Relaxed structures from a DFT study of one Cs atom on free-standing graphene with a divacancy whose 4 rim atoms each carry one H

They can include metastable forms and reference structures, such as a clean host or a free molecule. Learned potentials proposed many of the starting structures, and made any amorphous part.

A slab (C70CsH4), relaxed in r2SCAN+rVV10:
75
Lattice="14.7285 0 0 -7.3642 12.7552 0 0 0 14" pbc="T T F"
H -6.732 11.908 5.267
H 13.693 0.142 5.445
C 7.979 10.879 5.582
C 6.744 10.229 5.684
C 5.445 12.358 5.736
C 5.487 10.966 5.755
C 6.738 8.834 5.949
C -5.531 10.273 5.946
C 4.282 10.258 6.012
C 11.669 0.346 6.091
C 5.515 8.135 6.114
C 7.978 8.135 6.055
C 4.285 8.849 6.126
C 9.205 8.849 6.076
C 3.062 10.981 6.132
C 7.981 6.724 6.206
C -4.296 8.151 6.225
C 1.834 10.277 6.24
C -4.323 11.004 6.237
C 3.067 12.397 6.176
C 9.209 0.354 6.292
C 9.22 1.771 6.323
C 11.688 1.761 6.343
C 9.217 4.602 6.345
C 6.755 6.019 6.275
C 9.212 6.021 6.283
C 5.523 6.73 6.26
C 10.434 6.735 6.288
C -1.847 8.164 6.324
C 3.064 8.151 6.266
C -3.075 8.872 6.259
C -0.62 8.869 6.336
C 1.835 8.863 6.284
C -3.091 10.294 6.281
C -0.624 10.285 6.332
C -1.853 10.996 6.349
C 0.608 10.99 6.305
C 0.615 12.405 6.325
C 6.752 0.361 6.381
C 6.76 1.777 6.408
C 7.991 2.482 6.366
C 10.459 2.47 6.352
C 7.988 3.897 6.361
C 10.446 3.895 6.382
C 6.759 4.607 6.366
C 11.667 4.616 6.402
C -3.065 6.03 6.359
C 4.299 6.03 6.376
C -1.842 6.745 6.377
C 0.613 6.748 6.431
C 3.07 6.74 6.372
C 0.61 8.159 6.353
C -1.841 12.413 6.393
C 4.299 0.369 6.49
C 5.535 2.49 6.482
C -1.833 3.915 6.51
C 5.533 3.904 6.451
C 4.304 4.619 6.477
C -0.613 6.043 6.462
C 1.845 6.039 6.465
C -4.307 12.422 6.503
C 4.304 1.784 6.565
C 12.903 2.493 6.584
C 3.082 3.921 6.59
C -0.61 4.627 6.562
C 1.851 4.633 6.58
C 3.086 2.509 6.672
C 0.625 3.931 6.665
C 1.908 0.412 6.799
C 1.873 1.8 6.839
C -0.61 1.877 6.904
C 0.615 2.529 6.858
H -6.389 12.646 6.912
H 14.099 0.829 7.145
Cs 7.624 10.269 8.733

A slab (C70CsH4, net moment 0.9 μB), relaxed in r2SCAN+rVV10:
75
Lattice="14.7285 0 0 -7.3642 12.7552 0 0 0 14" pbc="T T F"
H 13.683 0.15 5.354
H -6.73 11.936 5.353
C 6.74 10.236 5.634
C 7.972 10.899 5.639
C 5.476 10.965 5.635
C 5.434 12.364 5.638
C 6.732 8.838 5.891
C 4.269 10.261 5.893
C 11.66 0.349 6.007
C 5.506 8.137 6.032
C 7.969 8.144 6.04
C 4.275 8.848 6.032
C -5.547 10.284 6.01
C 3.05 10.984 6.038
C 9.194 8.859 6.099
C 3.056 12.402 6.095
C 9.2 0.358 6.227
C 6.746 6.024 6.217
C 5.515 6.731 6.19
C 7.973 6.73 6.17
C -4.309 8.158 6.231
C 3.052 8.153 6.189
C 1.825 8.865 6.216
C 1.823 10.281 6.167
C 6.745 0.365 6.337
C 9.21 1.776 6.263
C 11.679 1.764 6.276
C 7.983 2.486 6.31
C 10.451 2.474 6.294
C 7.978 3.902 6.307
C 10.436 3.899 6.338
C 6.751 4.611 6.308
C 9.209 4.607 6.302
C -3.076 6.035 6.337
C 4.289 6.033 6.308
C 9.202 6.026 6.254
C 3.061 6.742 6.307
C 10.424 6.741 6.272
C -1.858 8.168 6.311
C 0.598 8.163 6.307
C -3.087 8.876 6.266
C -0.629 8.872 6.307
C -3.102 10.299 6.297
C -0.634 10.289 6.302
C -4.331 11.008 6.28
C -1.861 10.999 6.339
C 0.599 10.994 6.252
C 0.606 12.409 6.27
C 6.751 1.782 6.357
C 5.528 2.494 6.433
C 5.524 3.909 6.392
C 4.296 4.621 6.417
C 11.658 4.619 6.368
C -0.624 6.045 6.431
C 1.835 6.042 6.416
C -1.852 6.749 6.357
C 0.604 6.75 6.391
C -1.849 12.417 6.37
C 4.295 0.374 6.476
C 4.298 1.79 6.532
C 12.897 2.493 6.529
C -1.843 3.917 6.473
C 3.073 3.925 6.542
C -0.618 4.628 6.53
C 1.844 4.635 6.541
C -4.309 12.427 6.533
C 3.079 2.512 6.638
C 0.616 3.934 6.636
C 1.912 0.415 6.845
C 1.868 1.805 6.83
C -0.616 1.875 6.843
C 0.61 2.531 6.828
H 14.102 0.818 7.043
H -6.362 12.634 7.044
Cs 6.105 10.523 8.647

A slab (C70CsH4), relaxed in r2SCAN+rVV10:
75
Lattice="14.7285 0 0 -7.3642 12.7552 0 0 0 14" pbc="T T F"
H 13.677 0.102 5.016
H -6.752 11.897 5.015
C 6.731 10.203 5.328
C 5.469 10.931 5.328
C 7.956 10.855 5.284
C 5.422 12.318 5.285
C 6.721 8.802 5.544
C 4.261 10.223 5.544
C 11.644 0.304 5.619
C 5.497 8.1 5.635
C 7.955 8.105 5.647
C 4.265 8.811 5.635
C -5.56 10.237 5.618
C 3.04 10.942 5.648
C 5.502 6.692 5.742
C 7.959 6.688 5.744
C 3.043 8.112 5.742
C 9.177 8.815 5.697
C 1.811 10.237 5.744
C 3.044 12.356 5.697
C 9.186 0.314 5.802
C 9.197 1.731 5.827
C 6.738 4.569 5.841
C 4.278 5.989 5.814
C 6.734 5.982 5.771
C 9.187 5.983 5.817
C 3.047 6.7 5.814
C 10.409 6.698 5.834
C -4.323 8.113 5.802
C 0.587 8.12 5.842
C -3.101 8.832 5.827
C 1.812 8.824 5.771
C 0.586 10.949 5.817
C 0.595 12.365 5.834
C 6.732 0.321 5.884
C 6.74 1.735 5.893
C 11.665 1.723 5.865
C 5.514 2.448 5.943
C 7.971 2.442 5.858
C 10.435 2.433 5.862
C 5.513 3.864 5.896
C 7.967 3.859 5.854
C 10.421 3.855 5.897
C 4.283 4.576 5.891
C 9.192 4.564 5.858
C 11.641 4.575 5.921
C -3.089 5.992 5.885
C -0.638 6 5.944
C 1.82 5.998 5.891
C -1.869 6.705 5.894
C 0.588 6.707 5.896
C -1.872 8.124 5.858
C -0.643 8.83 5.854
C -0.645 10.244 5.858
C -3.112 10.255 5.861
C -4.341 10.964 5.863
C -1.874 10.954 5.896
C -1.86 12.37 5.92
C 4.283 0.326 6.02
C 4.287 1.743 6.037
C -1.861 3.873 6.021
C 3.058 3.873 5.97
C -0.636 4.585 6.038
C 1.824 4.586 5.971
C 12.876 2.449 6.111
C 3.061 2.462 6.099
C 0.6 3.883 6.101
C -4.318 12.377 6.109
C 1.854 1.754 6.346
C 0.591 2.483 6.346
C 1.904 0.368 6.446
C -0.634 1.834 6.447
H 14.079 0.793 6.719
H -6.354 12.59 6.718
Cs 2.14 3.697 8.985

A slab (C70CsH4, net moment 0.9 μB), relaxed in r2SCAN+rVV10:
75
Lattice="14.7285 0 0 -7.3642 12.7552 0 0 0 14" pbc="T T F"
Cs 6.104 10.496 5.348
H 14.102 0.817 6.964
H -6.362 12.633 6.954
C 1.913 0.415 7.154
C 1.868 1.805 7.17
C -0.616 1.874 7.163
C 0.61 2.531 7.173
C 3.079 2.512 7.36
C 0.617 3.933 7.363
C 4.295 0.374 7.522
C 4.299 1.79 7.466
C 12.898 2.492 7.477
C -1.842 3.917 7.53
C 3.074 3.925 7.452
C -0.618 4.628 7.47
C 1.844 4.635 7.453
C -4.309 12.427 7.466
C 6.752 1.782 7.643
C 5.528 2.494 7.565
C 5.525 3.909 7.603
C 4.297 4.621 7.576
C 11.659 4.618 7.635
C -0.623 6.045 7.565
C 1.835 6.042 7.576
C -1.851 6.748 7.641
C 0.604 6.75 7.602
C -1.848 12.417 7.629
C 6.745 0.365 7.663
C 9.211 1.776 7.741
C 11.68 1.764 7.73
C 7.984 2.486 7.691
C 10.451 2.474 7.712
C 7.979 3.902 7.693
C 10.437 3.899 7.667
C 6.751 4.611 7.688
C 9.209 4.606 7.699
C -3.075 6.034 7.664
C 4.29 6.033 7.684
C 9.203 6.026 7.746
C 3.061 6.742 7.683
C 10.425 6.74 7.727
C -1.858 8.168 7.685
C 0.599 8.163 7.686
C -3.086 8.875 7.731
C -0.629 8.872 7.687
C -3.102 10.298 7.7
C -0.634 10.289 7.694
C -4.33 11.008 7.717
C -1.86 10.999 7.658
C 0.599 10.993 7.745
C 0.606 12.409 7.73
C 9.201 0.358 7.775
C 6.746 6.024 7.778
C 5.516 6.731 7.803
C 7.973 6.73 7.828
C -4.309 8.158 7.767
C 3.053 8.153 7.802
C 1.826 8.865 7.776
C 1.824 10.281 7.828
C 9.194 8.858 7.899
C 3.056 12.402 7.907
C 11.66 0.349 7.998
C 5.507 8.137 7.962
C 7.969 8.144 7.958
C 4.275 8.848 7.961
C -5.547 10.283 7.987
C 3.05 10.984 7.96
C 6.733 8.838 8.106
C 4.27 10.26 8.103
C 6.74 10.235 8.364
C 7.972 10.898 8.359
C 5.476 10.965 8.363
C 5.434 12.363 8.365
H -6.731 11.936 8.642
H 13.683 0.148 8.652

A slab (C70CsH4, net moment 0.9 μB), relaxed in r2SCAN+rVV10:
75
Lattice="14.7285 0 0 -7.3642 12.7552 0 0 0 14" pbc="T T F"
Cs 1.29 2.215 5.35
H 13.716 0.123 6.961
H -6.75 11.939 6.963
C 6.743 10.225 7.171
C 7.969 10.882 7.16
C 5.485 10.951 7.171
C 5.441 12.342 7.158
C 5.509 8.121 7.45
C 4.28 8.831 7.45
C 6.737 8.823 7.359
C 4.274 10.244 7.359
C 11.662 0.329 7.47
C 7.971 8.128 7.465
C 9.196 8.839 7.524
C -5.545 10.263 7.471
C 3.055 10.966 7.465
C 3.059 12.382 7.524
C 9.202 0.339 7.628
C 6.749 6.006 7.599
C 9.204 6.007 7.637
C 5.518 6.714 7.572
C 7.976 6.711 7.561
C -4.306 8.138 7.628
C 3.057 8.135 7.571
C 1.828 8.847 7.598
C 1.825 10.262 7.561
C 0.602 10.974 7.637
C 6.747 0.347 7.725
C 11.684 1.748 7.722
C 6.754 1.762 7.742
C 9.214 1.757 7.659
C 7.987 2.466 7.693
C 10.455 2.457 7.703
C 7.982 3.884 7.686
C 10.439 3.88 7.732
C 6.755 4.593 7.683
C 9.211 4.588 7.684
C -3.072 6.015 7.723
C 4.292 6.014 7.679
C -1.849 6.729 7.74
C 3.064 6.723 7.679
C 10.428 6.722 7.658
C -1.856 8.149 7.691
C 0.602 8.145 7.681
C -3.084 8.857 7.658
C -0.626 8.854 7.685
C -3.098 10.282 7.703
C -0.631 10.27 7.684
C -4.326 10.992 7.723
C -1.857 10.98 7.733
C 0.608 12.391 7.659
C 5.53 2.475 7.825
C 5.528 3.891 7.774
C 4.301 4.603 7.799
C 11.662 4.598 7.767
C -0.62 6.026 7.822
C 1.837 6.025 7.797
C 0.607 6.732 7.771
C -1.847 12.398 7.769
C 4.298 0.354 7.902
C -1.841 3.898 7.899
C 4.304 1.772 7.957
C 12.9 2.473 7.991
C 3.078 3.908 7.959
C -0.616 4.612 7.954
C 1.847 4.619 7.958
C -4.307 12.407 7.993
C 3.084 2.496 8.103
C 0.621 3.918 8.101
C 1.92 0.393 8.363
C 1.878 1.792 8.364
C -0.618 1.858 8.361
C 0.614 2.521 8.362
H 14.084 0.822 8.649
H -6.329 12.607 8.65
